Relaxed structures: I41/amd Mg2NF(101) on P213 ZrOS(110)

4 cells of Mg2NF(101) on 2 of ZrOS(110), with [11-1] along [001]; the film is strained by +4.1% and −1.5% in the plane and −0.9% along its normal. The learned potential PET-MAD placed the film on the substrate, for up to three pairs of terminations. DFT then relaxed up to 6 Å on each side of the interface, with the rest of the substrate held and the rest of the film rigid, and the same atoms of each slab alone.

The interface (40 F, 80 Mg, 40 N, 40 O, 40 S and 40 Zr atoms), relaxed in r2SCAN+rVV10:
280
Lattice="5.708 0 0 0 16.1447 0 0 0 53.76" pbc="T T F"
S 5.125 6.307 7.445
S 5.125 14.38 7.445
S 0.274 2.587 7.939
S 0.274 10.659 7.939
O 2.346 5.165 8.217
O 2.346 13.237 8.217
Zr 4.727 0.52 8.464
Zr 4.727 8.592 8.464
O 3.213 1.991 8.757
Zr 3.85 4.045 8.776
O 3.213 10.063 8.757
Zr 3.85 12.117 8.776
Zr 1.07 5.971 9.488
O 0.639 8.054 9.486
Zr 1.07 14.044 9.488
O 0.639 16.126 9.486
Zr 1.822 1.511 10.191
O 5.167 4.804 10.154
S 3.314 7.425 10.243
Zr 1.822 9.584 10.191
O 5.167 12.876 10.154
S 3.314 15.497 10.243
S 2.386 4.021 10.886
S 2.386 12.093 10.886
S 5.21 2.026 11.493
S 5.21 10.098 11.493
O 2.308 1.268 12.207
Zr 4.704 4.633 12.2
S 0.479 6.715 12.203
O 2.308 9.341 12.207
Zr 4.704 12.706 12.2
S 0.479 14.788 12.203
Zr 3.876 0 12.776
Zr 3.876 8.072 12.776
O 3.394 6.054 12.967
O 3.394 14.127 12.967
O 0.54 4.036 13.458
O 0.54 12.108 13.458
Zr 1.022 2.018 13.649
Zr 1.022 10.09 13.649
O 5.168 0.764 14.222
S 3.327 3.367 14.222
Zr 1.832 5.482 14.222
O 5.168 8.836 14.222
S 3.327 11.44 14.222
Zr 1.832 13.554 14.222
S 2.381 0 14.891
S 2.381 8.072 14.891
S 5.235 6.054 15.571
S 5.235 14.127 15.571
Zr 4.686 0.572 16.24
S 0.473 2.687 16.24
O 2.314 5.291 16.24
Zr 4.686 8.645 16.24
S 0.473 10.759 16.24
O 2.314 13.363 16.24
Zr 3.876 4.036 16.812
Zr 3.876 12.108 16.812
O 3.394 2.018 17.004
O 3.394 10.09 17.004
O 0.54 0 17.494
O 0.54 8.072 17.494
Zr 1.022 6.054 17.686
Zr 1.022 14.127 17.686
Zr 1.832 1.446 18.258
O 5.168 4.8 18.258
S 3.327 7.404 18.258
Zr 1.832 9.518 18.258
O 5.168 12.872 18.258
S 3.327 15.476 18.258
S 2.381 4.036 18.927
S 2.381 12.108 18.927
S 5.235 2.018 19.607
S 5.235 10.09 19.607
O 2.314 1.254 20.276
Zr 4.686 4.609 20.276
S 0.473 6.723 20.276
O 2.314 9.327 20.276
Zr 4.686 12.681 20.276
S 0.473 14.795 20.276
Zr 3.876 0 20.848
Zr 3.876 8.072 20.848
O 3.394 6.054 21.04
O 3.394 14.127 21.04
O 0.54 4.036 21.53
O 0.54 12.108 21.53
Zr 1.017 2.027 21.678
Zr 1.012 10.078 21.749
O 5.162 0.739 22.257
S 3.339 3.383 22.275
Zr 1.85 5.487 22.306
O 5.152 8.848 22.321
S 3.326 11.418 22.305
Zr 1.831 13.531 22.282
S 2.329 0.002 22.97
S 2.391 8.089 23.02
S 5.284 6.14 23.65
S 5.17 14.076 23.568
S 0.476 2.669 24.178
Zr 4.65 0.49 24.252
O 2.356 5.316 24.312
O 2.245 13.322 24.286
Zr 4.714 8.669 24.396
S 0.505 10.711 24.373
Zr 4.01 4.114 24.896
Zr 3.835 12.069 24.933
O 3.535 2.03 24.983
O 3.516 10.046 25.276
O 0.332 16.087 25.637
Zr 0.873 14.022 25.666
Zr 1.05 6.048 25.753
Zr 1.815 1.451 25.907
O 0.417 8.114 25.954
O 5.336 4.765 26.244
O 5.002 12.937 26.324
S 3.108 15.494 26.25
S 3.33 7.333 26.559
Zr 1.908 9.458 26.628
S 2.422 3.803 26.82
S 2.15 12.087 26.94
F 1.28 1.4 27.896
F 0.656 6.44 28.072
F 4.483 10.193 28.149
Mg 5.288 8.306 28.252
Mg 4.158 12.606 28.358
Mg 1.124 4.569 28.646
N 1.544 9.238 28.618
Mg 2.651 0.132 28.659
F 3.329 14.416 28.832
Mg 2.525 7.135 29.204
Mg 1.122 11.417 29.268
N 4.23 1.091 29.432
Mg 3.866 3.203 29.377
N 0.095 13.192 29.412
N 2.875 5.096 29.541
Mg 5.239 15.245 29.537
Mg 3.376 9.888 29.835
Mg 0.35 1.685 30.034
N 4.342 7.943 30.094
Mg 1.889 13.868 30.148
N 0.013 3.895 30.199
Mg 4.633 5.779 30.207
N 2.922 11.896 30.211
N 1.389 15.997 30.294
F 0.072 10.699 31.04
F 1.463 7.064 31.093
Mg 0.372 8.718 31.073
Mg 4.671 12.67 31.052
Mg 3.19 0.675 31.151
Mg 1.834 4.549 31.153
F 2.801 2.744 31.293
F 4.207 14.835 31.283
F 2.598 9.528 31.959
F 0.044 1.67 32.215
F 4.415 5.726 32.231
Mg 3.76 7.804 32.232
Mg 2.41 11.753 32.246
F 1.558 13.739 32.246
Mg 5.245 3.691 32.289
Mg 0.965 15.834 32.309
N 1.349 4.507 33.126
N 5.591 8.546 33.093
N 4.235 12.51 33.104
N 2.782 0.461 33.157
Mg 0.911 6.638 33.226
Mg 3.772 14.684 33.239
Mg 2.355 2.572 33.283
Mg 5.243 10.661 33.258
Mg 4.599 1.163 33.92
Mg 3.172 5.199 33.92
Mg 1.745 9.236 33.92
Mg 0.318 13.272 33.92
N 4.186 3.298 34.053
N 2.759 7.334 34.053
N 1.332 11.37 34.053
N 5.613 15.406 34.053
Mg 1.724 0.017 34.871
Mg 0.297 4.053 34.871
Mg 4.578 8.089 34.871
Mg 3.151 12.126 34.871
F 1.29 2.139 34.994
F 5.571 6.175 34.994
F 4.144 10.211 34.994
F 2.717 14.247 34.994
F 4.197 1.016 35.973
F 2.77 5.053 35.973
F 1.343 9.089 35.973
F 5.624 13.125 35.973
Mg 3.766 3.141 36.097
Mg 2.339 7.178 36.097
Mg 0.912 11.214 36.097
Mg 5.193 15.25 36.097
N 5.586 3.895 36.916
N 4.159 7.931 36.916
N 2.732 11.967 36.916
N 1.305 16.004 36.916
Mg 0.891 1.995 37.048
Mg 5.172 6.031 37.048
Mg 3.745 10.067 37.048
Mg 2.318 14.103 37.048
Mg 3.124 0.567 37.723
Mg 1.697 4.604 37.723
Mg 0.27 8.64 37.723
Mg 4.551 12.676 37.723
N 2.711 2.702 37.855
N 1.284 6.738 37.855
N 5.565 10.774 37.855
N 4.138 14.81 37.855
Mg 4.53 3.457 38.674
Mg 3.103 7.494 38.674
Mg 1.676 11.53 38.674
Mg 0.249 15.566 38.674
F 5.523 1.543 38.797
F 4.096 5.579 38.797
F 2.669 9.615 38.797
F 1.242 13.652 38.797
F 2.722 0.42 39.775
F 1.295 4.457 39.775
F 5.576 8.493 39.775
F 4.149 12.529 39.775
Mg 2.291 2.546 39.9
Mg 0.864 6.582 39.9
Mg 5.145 10.618 39.9
Mg 3.718 14.654 39.9
N 4.111 3.299 40.718
N 2.684 7.335 40.718
N 1.257 11.372 40.718
N 5.538 15.408 40.718
Mg 5.124 1.399 40.85
Mg 3.697 5.435 40.85
Mg 2.27 9.471 40.85
Mg 0.843 13.508 40.85
Mg 0.23 4.015 41.511
Mg 4.511 8.051 41.511
Mg 3.084 12.087 41.511
Mg 1.657 16.123 41.511
N 1.238 2.113 41.643
N 5.519 6.149 41.643
N 4.092 10.185 41.643
N 2.665 14.221 41.643
Mg 3.057 2.874 42.499
Mg 1.629 6.91 42.499
Mg 0.203 10.946 42.499
Mg 4.484 14.982 42.499
F 4.013 0.945 42.6
F 2.586 4.981 42.6
F 1.159 9.017 42.6
F 5.44 13.053 42.6
F 5.484 3.859 43.526
F 4.057 7.896 43.526
F 2.63 11.932 43.526
F 1.203 15.968 43.526
Mg 0.772 1.946 43.645
Mg 5.053 5.983 43.645
Mg 3.626 10.019 43.645
Mg 2.199 14.055 43.645
N 2.597 2.709 44.572
N 1.17 6.745 44.572
N 5.451 10.782 44.572
N 4.024 14.818 44.572
Mg 3.61 0.81 44.781
Mg 2.183 4.846 44.781
Mg 0.756 8.882 44.781
Mg 5.037 12.918 44.781
Mg 4.478 3.45 45.32
Mg 3.051 7.486 45.32
Mg 1.624 11.522 45.32
Mg 0.197 15.559 45.32
N 5.426 1.524 45.402
N 3.999 5.561 45.402
N 2.571 9.597 45.402
N 1.145 13.633 45.402
Mg 1.408 2.215 46.172
Mg 5.689 6.251 46.172
Mg 4.262 10.287 46.172
Mg 2.835 14.324 46.172
F 2.273 0.251 46.389
F 0.846 4.287 46.389
F 5.127 8.323 46.389
F 3.7 12.36 46.389

The strained slab of I41/amd Mg2NF(101) alone (40 F, 80 Mg and 40 N atoms), relaxed in r2SCAN+rVV10:
160
Lattice="5.708 0 0 0 16.1447 0 0 0 32" pbc="T T F"
F 1.666 2.303 6.96
F 0.239 6.339 6.96
F 4.52 10.375 6.96
F 3.093 14.412 6.96
Mg 2.562 0.346 7.215
Mg 1.135 4.383 7.215
Mg 5.416 8.419 7.215
Mg 3.989 12.455 7.215
N 4.26 1.041 7.975
N 2.833 5.078 7.975
N 1.406 9.114 7.975
N 5.687 13.15 7.975
Mg 3.785 3.155 8.066
Mg 2.358 7.191 8.066
Mg 0.931 11.228 8.066
Mg 5.212 15.264 8.066
Mg 0.37 1.758 8.603
Mg 4.651 5.794 8.603
Mg 3.224 9.83 8.603
Mg 1.797 13.866 8.603
N 5.661 3.891 8.815
N 4.234 7.928 8.815
N 2.807 11.964 8.815
N 1.38 16 8.815
Mg 3.211 0.625 9.738
Mg 1.784 4.661 9.738
Mg 0.357 8.697 9.738
Mg 4.638 12.733 9.738
F 2.767 2.74 9.844
F 1.339 6.776 9.844
F 5.62 10.812 9.844
F 4.194 14.848 9.844
F 5.671 1.622 10.777
F 4.244 5.659 10.776
F 2.817 9.695 10.776
F 1.39 13.731 10.777
Mg 5.206 3.731 10.887
Mg 3.779 7.767 10.887
Mg 2.352 11.803 10.887
Mg 0.925 15.839 10.887
N 2.743 0.456 11.739
N 1.315 4.492 11.739
N 5.597 8.528 11.739
N 4.17 12.565 11.739
Mg 2.323 2.591 11.874
Mg 0.896 6.627 11.874
Mg 5.177 10.663 11.874
Mg 3.75 14.7 11.874
Mg 4.565 1.171 12.538
Mg 3.138 5.207 12.538
Mg 1.711 9.243 12.538
Mg 0.284 13.279 12.538
N 4.152 3.305 12.67
N 2.725 7.341 12.67
N 1.298 11.377 12.67
N 5.579 15.414 12.67
Mg 1.69 0.024 13.489
Mg 0.263 4.061 13.489
Mg 4.544 8.097 13.489
Mg 3.117 12.133 13.489
F 1.256 2.146 13.612
F 5.537 6.183 13.612
F 4.11 10.219 13.612
F 2.683 14.255 13.612
F 4.163 1.024 14.59
F 2.736 5.06 14.59
F 1.309 9.096 14.59
F 5.59 13.132 14.59
Mg 3.732 3.149 14.715
Mg 2.305 7.185 14.715
Mg 0.878 11.221 14.715
Mg 5.159 15.257 14.715
N 5.552 3.903 15.533
N 4.125 7.939 15.533
N 2.698 11.975 15.533
N 1.271 16.011 15.533
Mg 0.857 2.002 15.665
Mg 5.138 6.038 15.665
Mg 3.712 10.075 15.665
Mg 2.284 14.111 15.665
Mg 3.091 0.575 16.341
Mg 1.664 4.611 16.341
Mg 0.236 8.647 16.341
Mg 4.518 12.683 16.341
N 2.678 2.709 16.473
N 1.251 6.745 16.473
N 5.532 10.781 16.473
N 4.105 14.818 16.473
Mg 4.497 3.465 17.291
Mg 3.07 7.501 17.291
Mg 1.643 11.537 17.291
Mg 0.215 15.573 17.291
F 5.49 1.55 17.414
F 4.063 5.587 17.414
F 2.636 9.623 17.414
F 1.209 13.659 17.414
F 2.688 0.428 18.393
F 1.262 4.464 18.393
F 5.543 8.5 18.393
F 4.115 12.536 18.393
Mg 2.257 2.553 18.518
Mg 0.83 6.589 18.518
Mg 5.111 10.625 18.518
Mg 3.684 14.662 18.518
N 4.078 3.307 19.336
N 2.651 7.343 19.336
N 1.224 11.379 19.336
N 5.505 15.415 19.336
Mg 5.091 1.406 19.468
Mg 3.664 5.443 19.468
Mg 2.237 9.479 19.468
Mg 0.81 13.515 19.468
Mg 0.197 4.022 20.129
Mg 4.478 8.058 20.129
Mg 3.051 12.094 20.129
Mg 1.624 16.131 20.129
N 1.205 2.12 20.261
N 5.486 6.156 20.261
N 4.059 10.192 20.261
N 2.632 14.229 20.261
Mg 3.023 2.881 21.117
Mg 1.596 6.917 21.117
Mg 0.169 10.954 21.117
Mg 4.45 14.99 21.117
F 3.98 0.952 21.217
F 2.553 4.989 21.217
F 1.126 9.025 21.217
F 5.407 13.061 21.217
F 5.45 3.867 22.143
F 4.024 7.903 22.143
F 2.596 11.939 22.143
F 1.169 15.975 22.143
Mg 0.739 1.954 22.263
Mg 5.02 5.99 22.263
Mg 3.593 10.026 22.263
Mg 2.166 14.062 22.263
N 2.563 2.717 23.189
N 1.136 6.753 23.189
N 5.417 10.789 23.189
N 3.99 14.825 23.189
Mg 3.576 0.817 23.398
Mg 2.149 4.854 23.398
Mg 0.722 8.89 23.398
Mg 5.003 12.926 23.398
Mg 4.445 3.457 23.938
Mg 3.018 7.494 23.938
Mg 1.591 11.53 23.938
Mg 0.164 15.566 23.938
N 5.392 1.532 24.019
N 3.965 5.568 24.019
N 2.538 9.604 24.019
N 1.111 13.64 24.019
Mg 1.374 2.222 24.789
Mg 5.655 6.259 24.789
Mg 4.228 10.295 24.789
Mg 2.801 14.331 24.789
F 2.24 0.259 25.007
F 0.813 4.295 25.007
F 5.094 8.331 25.007
F 3.667 12.367 25.007
